Relaxed surfaces of Y2MgGe2 (P4/mbm)

Miller indices refer to the conventional cell with roughly a = 7.3 Å, c = 4.2 Å. A slab's termination, or an adsorbate's site, needn't be the most stable one. Unless it was free, the lattice is the bulk crystal's, which may come from another functional.

A (100) slab (16 Ge, 8 Mg and 16 Y atoms), relaxed in r2SCAN:
40
Lattice="4.2419 0 0 0 14.5272 0 0 0 29.8272" pbc="T T F"
Mg 2.121 14.236 7.738
Ge 2.121 4.258 8.641
Ge 2.121 11.635 8.623
Y 0 2.343 8.938
Y 0 9.745 8.979
Y 0 5.889 9.852
Y 0 13.203 9.974
Ge 2.121 8.144 10.291
Ge 2.121 0.9 10.44
Mg 2.121 3.618 11.28
Mg 2.121 10.907 11.296
Ge 2.121 6.378 12.121
Ge 2.121 13.632 12.217
Y 0 8.525 12.537
Y 0 1.254 12.6
Y 0 4.93 13.615
Y 0 12.195 13.643
Ge 2.121 2.748 14.02
Ge 2.121 10.008 14.007
Mg 2.121 7.273 14.886
Mg 2.121 14.518 14.942
Ge 2.121 4.515 15.807
Ge 2.121 11.782 15.821
Y 0 2.333 16.212
Y 0 9.596 16.184
Y 0 6.01 17.227
Y 0 13.265 17.29
Ge 2.121 8.159 17.611
Ge 2.121 0.886 17.706
Mg 2.121 3.646 18.547
Mg 2.121 10.884 18.531
Ge 2.121 6.363 19.388
Ge 2.121 13.647 19.537
Y 0 8.588 19.853
Y 0 1.375 19.975
Y 0 12.045 20.848
Y 0 4.921 20.89
Ge 2.121 3.006 21.186
Ge 2.121 10.156 21.204
Mg 2.121 7.555 22.089

A (100) slab (8 Ge, 4 Mg and 8 Y atoms), relaxed in r2SCAN with the first 7 atoms held:
20
Lattice="4.2419 0 0 0 7.2636 0 0 0 28.9376" pbc="T T F"
Ge 2.121 6.374 12.171
Y 0 1.293 12.575
Y 0 4.925 13.62
Ge 2.121 2.742 14.024
Mg 2.121 0 14.914
Ge 2.121 4.521 15.803
Y 0 2.338 16.207
Mg 2.121 6.928 7.699
Ge 2.121 4.333 8.601
Y 0 2.386 8.9
Y 0 5.911 9.942
Ge 2.121 0.904 10.398
Mg 2.121 3.633 11.267
Y 0 6.01 17.253
Ge 2.121 0.888 17.667
Mg 2.121 3.635 18.524
Ge 2.121 6.375 19.493
Y 0 1.338 19.92
Y 0 4.819 20.822
Ge 2.121 2.944 21.159

A (310) slab (20 Ge, 10 Mg and 20 Y atoms), relaxed in r2SCAN:
50
Lattice="4.2419 0 0 0 22.9695 0 0 0 25.6595" pbc="T T F"
Ge 2.121 20.572 7.784
Y 0 13.462 7.875
Y 0 9.5 8.037
Ge 2.121 1.813 8.211
Mg 2.121 16.047 8.23
Mg 2.121 4.715 8.326
Ge 2.121 7.574 8.275
Y 0 22.582 8.311
Y 0 18.811 8.633
Ge 2.121 11.528 8.653
Ge 2.121 13.755 9.94
Y 0 2.812 10.144
Y 0 6.602 10.088
Ge 2.121 0.644 10.451
Ge 2.121 17.808 10.477
Mg 2.121 20.748 10.468
Mg 2.121 9.154 10.591
Y 0 15.598 10.869
Y 0 11.81 11.028
Ge 2.121 4.636 11.189
Y 0 22.679 12.307
Ge 2.121 6.858 12.373
Y 0 18.838 12.458
Mg 2.121 2.297 12.83
Mg 2.121 13.782 12.83
Ge 2.121 16.656 12.792
Ge 2.121 10.907 12.868
Y 0 8.725 13.201
Ge 2.121 20.705 13.287
Y 0 4.884 13.352
Ge 2.121 22.927 14.47
Y 0 15.754 14.632
Y 0 11.965 14.79
Mg 2.121 18.409 15.069
Ge 2.121 3.95 15.208
Mg 2.121 6.815 15.191
Ge 2.121 9.756 15.183
Y 0 1.781 15.516
Y 0 20.961 15.572
Ge 2.121 13.808 15.719
Y 0 8.752 17.026
Ge 2.121 16.035 17.007
Y 0 4.982 17.348
Mg 2.121 22.848 17.334
Ge 2.121 2.781 17.448
Mg 2.121 11.516 17.429
Ge 2.121 19.99 17.384
Y 0 18.064 17.623
Y 0 14.102 17.785
Ge 2.121 6.991 17.876

A (211) slab (32 Ge, 16 Mg and 32 Y atoms), relaxed in r2SCAN:
80
Lattice="11.1137 0 0 4.8573 15.6164 0 0 0 25.6162" pbc="T T F"
Mg 0.869 1.56 8.003
Ge 4.978 4.602 8.484
Ge 12.917 12.381 8.51
Y 7.252 6.473 8.625
Ge 12.341 6.548 8.592
Ge 9.246 14.333 8.625
Y 15.222 14.145 8.671
Y 4.094 1.748 8.885
Y 11.963 9.556 8.896
Ge 9.458 1.385 9.098
Mg 7.2 3.113 9.118
Y 10.41 4.318 9.12
Mg 4.018 10.848 9.107
Y 7.331 12.027 9.081
Ge 6.871 14.975 9.11
Ge 10.004 7.208 9.199
Ge 6.305 9.213 9.163
Y 3.894 7.293 9.381
Y 11.908 15.095 9.414
Mg 2.496 4.417 10.02
Mg 10.473 12.252 10.128
Y 8.888 9.283 10.963
Y 0.938 1.485 11.082
Ge 6.003 1.631 11.187
Ge 6.386 7.571 11.176
Ge 13.953 9.432 11.182
Ge 14.403 15.371 11.181
Y 5.589 4.701 11.441
Mg 8.805 5.959 11.54
Y 13.577 12.502 11.47
Y 12 7.099 11.583
Mg 5.703 13.754 11.577
Y 8.884 14.926 11.589
Ge 3.647 2.34 11.806
Ge 11.591 10.14 11.8
Ge 11.169 4.296 11.863
Ge 8.073 12.1 11.859
Y 8.685 2.541 12.025
Y 5.541 10.365 11.996
Mg 4.037 7.378 12.792
Mg 12.044 15.196 12.824
Y 2.539 4.416 13.591
Y 10.54 12.209 13.62
Ge 11.168 2.662 13.753
Ge 7.576 4.617 13.81
Ge 8.008 10.474 13.758
Ge 4.489 12.434 13.816
Y 7.197 7.648 14.027
Mg 10.378 8.82 14.039
Y 15.195 15.475 14.034
Mg 2.418 0.999 14.076
Y 13.618 10.072 14.146
Y 5.635 2.256 14.175
Ge 5.221 5.327 14.429
Ge 12.791 7.203 14.436
Ge 13.242 13.142 14.434
Ge 9.695 15.003 14.44
Y 10.286 5.472 14.534
Y 7.193 13.291 14.653
Mg 5.607 10.322 15.489
Mg 8.728 2.541 15.596
Y 4.173 7.479 16.203
Y 12.187 15.281 16.235
Ge 6.077 15.366 16.417
Y 11.928 2.639 16.496
Mg 4.023 3.845 16.498
Ge 1.765 5.573 16.518
Ge 9.21 7.599 16.506
Y 8.75 10.547 16.535
Mg 12.062 11.726 16.509
Ge 9.776 13.361 16.453
Y 7.129 5.21 16.731
Y 4.118 13.018 16.72
Y 11.973 8.429 16.945
Ge 9.996 0.41 17.024
Y 3.971 0.484 16.991
Ge 6.834 8.241 16.991
Ge 6.246 2.356 17.132
Ge 14.278 10.193 17.106
Mg 10.355 5.397 17.613

A (201) slab (16 Ge, 8 Mg and 16 Y atoms), relaxed in r2SCAN:
40
Lattice="7.2636 0 0 0 11.1685 0 0 0 24.9279" pbc="T T F"
Ge 6.282 3.101 7.655
Ge 4.613 8.685 7.655
Y 5.947 0.072 7.979
Y 4.948 5.657 7.979
Mg 3.673 2.543 8.462
Mg 7.223 8.127 8.462
Ge 0.93 1.856 8.828
Y 1.22 4.879 8.77
Ge 2.701 7.44 8.828
Y 2.412 10.463 8.77
Ge 4.52 0.714 10.395
Ge 6.376 6.298 10.395
Y 5.998 3.244 10.726
Y 4.898 8.828 10.726
Mg 0.034 0.126 11.073
Mg 3.597 5.71 11.073
Y 2.32 2.547 11.481
Y 1.311 8.131 11.481
Ge 0.876 5.101 11.761
Ge 2.756 10.685 11.761
Ge 4.508 3.925 13.166
Ge 6.387 9.509 13.166
Y 4.943 0.894 13.447
Y 5.952 6.479 13.447
Mg 7.229 3.315 13.855
Mg 3.666 8.899 13.855
Y 1.266 0.197 14.202
Y 2.366 5.782 14.202
Ge 2.744 2.728 14.533
Ge 0.888 8.312 14.533
Ge 6.333 1.585 16.1
Ge 4.562 7.17 16.1
Y 4.851 4.146 16.157
Y 6.044 9.731 16.157
Mg 3.591 0.898 16.466
Mg 0.041 6.482 16.466
Y 1.316 3.369 16.949
Y 2.316 8.953 16.949
Ge 0.981 0.34 17.272
Ge 2.651 5.924 17.272

A (110) slab (12 Ge, 6 Mg and 12 Y atoms), relaxed in r2SCAN:
30
Lattice="4.2419 0 0 0 10.2723 0 0 0 30.7084" pbc="T T F"
Mg 2.121 10.154 7.751
Y 0 2.459 8.46
Ge 2.121 7.691 8.972
Ge 2.121 3.835 10.013
Y 0 5.944 10.128
Y 0 9.488 10.2
Ge 2.121 1.322 10.253
Ge 2.121 7.736 11.502
Y 0 2.594 12.04
Mg 2.121 5.176 12.736
Mg 2.121 0.005 12.797
Y 0 7.718 13.536
Ge 2.121 2.597 14.083
Y 0 0.769 15.354
Y 0 4.423 15.354
Ge 2.121 6.463 15.354
Ge 2.121 8.995 15.354
Ge 2.121 2.597 16.625
Y 0 7.718 17.172
Mg 2.121 0.005 17.911
Mg 2.121 5.176 17.972
Y 0 2.594 18.669
Ge 2.121 7.736 19.207
Ge 2.121 1.322 20.455
Y 0 9.488 20.509
Y 0 5.944 20.581
Ge 2.121 3.835 20.695
Ge 2.121 7.691 21.736
Y 0 2.459 22.248
Mg 2.121 10.154 22.958

A (301) slab (40 Ge, 20 Mg and 40 Y atoms), relaxed in r2SCAN:
100
Lattice="14.5272 0 0 0 14.6529 0 0 0 25.8139" pbc="T T F"
Mg 0.371 2.312 7.909
Y 4.88 14.019 7.95
Y 12.184 14.022 7.936
Ge 6.292 11.539 7.95
Ge 13.564 11.509 7.964
Ge 2.838 1.281 8.386
Ge 10.18 1.261 8.433
Y 1.231 13.518 8.731
Y 8.502 13.57 8.73
Y 5.955 8.596 8.791
Y 13.229 8.568 8.822
Mg 3.666 11.06 8.812
Mg 10.942 11.062 8.831
Ge 4.613 6.029 8.944
Ge 11.843 6.07 8.971
Ge 0.93 10.506 9.33
Ge 8.198 10.535 9.315
Y 4.77 3.054 9.742
Y 12.091 3.066 9.713
Mg 14.499 5.376 9.708
Y 2.414 7.974 9.72
Y 9.675 8.001 9.734
Mg 7.223 5.678 9.886
Ge 6.339 0.538 10.04
Ge 13.63 0.505 10.075
Ge 9.977 5.088 10.389
Ge 2.766 5.089 10.46
Y 8.609 2.477 10.665
Mg 3.59 0.08 10.85
Mg 10.88 0.084 10.842
Y 1.311 2.506 10.804
Y 6.004 12.219 10.918
Y 13.278 12.213 10.938
Ge 4.518 9.67 11.054
Ge 11.8 9.667 11.076
Ge 0.87 14.232 11.642
Ge 8.115 14.256 11.622
Mg 0.05 9.231 11.843
Mg 7.297 9.217 11.824
Y 2.331 11.681 11.783
Y 9.59 11.681 11.781
Y 4.91 6.743 11.941
Y 12.2 6.717 11.916
Ge 6.39 4.153 12.061
Ge 13.632 4.159 12.145
Ge 2.759 8.762 12.616
Ge 10.037 8.756 12.632
Y 1.307 6.182 12.803
Y 8.587 6.191 12.838
Mg 3.632 3.726 12.907
Mg 10.895 3.726 12.907
Y 5.957 1.27 13.011
Y 13.204 1.261 12.976
Ge 4.505 13.343 13.198
Ge 11.754 13.349 13.182
Ge 8.159 3.292 13.669
Ge 0.874 3.299 13.753
Y 2.353 0.709 13.873
Y 9.591 0.735 13.897
Y 4.932 10.423 14.031
Y 12.201 10.424 14.033
Mg 7.213 12.873 13.971
Mg 14.494 12.887 13.99
Ge 13.676 7.849 14.192
Ge 6.393 7.872 14.172
Ge 9.991 12.437 14.738
Ge 2.745 12.435 14.76
Y 1.259 9.885 14.896
Y 8.512 9.891 14.876
Y 5.953 4.946 15.01
Mg 3.673 7.371 14.964
Mg 10.911 7.368 14.972
Y 13.182 4.974 15.148
Ge 4.498 2.362 15.354
Ge 11.814 2.363 15.424
Ge 8.161 6.947 15.739
Ge 0.925 6.914 15.774
Mg 0.041 1.774 15.928
Mg 7.292 2.076 16.106
Y 2.493 4.398 16.072
Y 9.7 4.385 16.1
Y 4.85 14.131 16.094
Y 12.116 14.104 16.08
Ge 6.333 11.598 16.484
Ge 13.593 11.57 16.499
Ge 9.948 1.381 16.843
Ge 2.65 1.423 16.87
Mg 3.598 11.044 17.002
Mg 10.848 11.042 16.983
Y 1.309 13.508 17.022
Y 8.561 13.536 16.992
Y 13.289 8.535 17.083
Y 6.032 8.586 17.083
Ge 4.426 6.171 17.428
Ge 11.61 6.191 17.381
Mg 6.893 5.139 17.904
Y 2.383 8.085 17.864
Y 9.607 8.083 17.877
Ge 0.971 10.565 17.864
Ge 8.227 10.596 17.85

A (221) slab (20 Ge, 10 Mg and 20 Y atoms), relaxed in r2SCAN:
50
Lattice="10.2723 0 0 5.1361 9.9175 0 0 0 26.3287" pbc="T T F"
Ge 12.668 9.706 7.64
Y 6.14 2.321 7.866
Y 12.814 6.873 8.381
Ge 3.915 4.128 8.673
Ge 11.638 4.168 8.763
Mg 10.329 9.155 8.889
Mg 4.925 9.341 8.874
Y 2.614 1.505 9.299
Ge 7.695 8.366 9.645
Ge 7.686 3.58 9.793
Y 5.889 5.908 9.925
Y 9.556 5.853 9.881
Y 7.667 0.643 10.539
Mg 10.233 2.743 10.795
Mg 5.166 2.871 11.016
Ge 11.552 7.728 10.994
Ge 14.094 7.723 10.953
Y 12.828 4.975 11.463
Ge 7.715 7.14 11.973
Y 5.88 9.565 12.002
Ge 2.557 2.103 12.095
Y 9.518 9.575 12.081
Y 7.733 4.213 12.695
Ge 8.971 1.444 13.137
Ge 6.438 1.462 13.191
Mg 5.136 6.412 13.164
Mg 10.272 6.412 13.164
Y 12.811 8.611 13.634
Ge 2.579 0.804 14.233
Y 11.026 3.249 14.248
Y 4.392 3.259 14.327
Ge 12.829 5.684 14.356
Y 7.717 7.849 14.866
Mg 10.243 0.035 15.313
Ge 8.992 5.096 15.335
Ge 6.451 5.1 15.375
Mg 5.175 0.164 15.534
Y 7.742 2.264 15.79
Y 4.384 6.916 16.404
Y 10.988 6.971 16.448
Ge 12.859 9.244 16.536
Ge 2.577 4.458 16.683
Y 2.522 1.402 17.029
Mg 10.216 3.669 17.439
Mg 5.347 3.483 17.455
Ge 8.906 8.656 17.566
Ge 6.358 8.696 17.656
Y 7.73 5.951 17.948
Y 9.269 0.585 18.463
Ge 7.876 3.118 18.688

A (210) slab (16 Ge, 8 Mg and 16 Y atoms), relaxed in r2SCAN with the first 16 atoms held:
40
Lattice="4.2419 0 0 0 16.2419 0 0 0 27.8261" pbc="T T F"
Y 0 6.608 11.588
Ge 2.121 4.475 12.203
Ge 2.121 8.552 12.236
Mg 2.121 1.624 12.634
Ge 2.121 10.939 13.031
Ge 2.121 15.016 13.064
Y 0 12.882 13.679
Y 0 3.827 14.147
Mg 2.121 6.497 14.258
Y 0 9.167 14.369
Y 0 0.111 14.836
Ge 2.121 2.055 15.484
Ge 2.121 14.22 15.451
Mg 2.121 11.369 15.882
Ge 2.121 4.442 16.28
Ge 2.121 8.519 16.313
Mg 2.121 3.267 7.725
Y 0 0.679 7.777
Y 0 5.836 7.938
Y 0 12.994 8.446
Ge 2.121 15.08 8.787
Ge 2.121 11.12 8.919
Mg 2.121 8.288 9.331
Ge 2.121 5.295 9.747
Ge 2.121 1.214 9.769
Y 0 3.16 10.485
Y 0 10.354 10.837
Mg 2.121 12.982 11.008
Y 0 15.669 11.108
Y 0 6.403 17.004
Mg 2.121 0.023 17.492
Y 0 13.546 17.466
Y 0 2.655 17.666
Y 0 9.837 18.247
Ge 2.121 7.71 18.726
Ge 2.121 11.863 18.695
Mg 2.121 4.772 19.113
Ge 2.121 14.234 19.455
Ge 2.121 1.889 19.581
Y 0 16.195 20.097
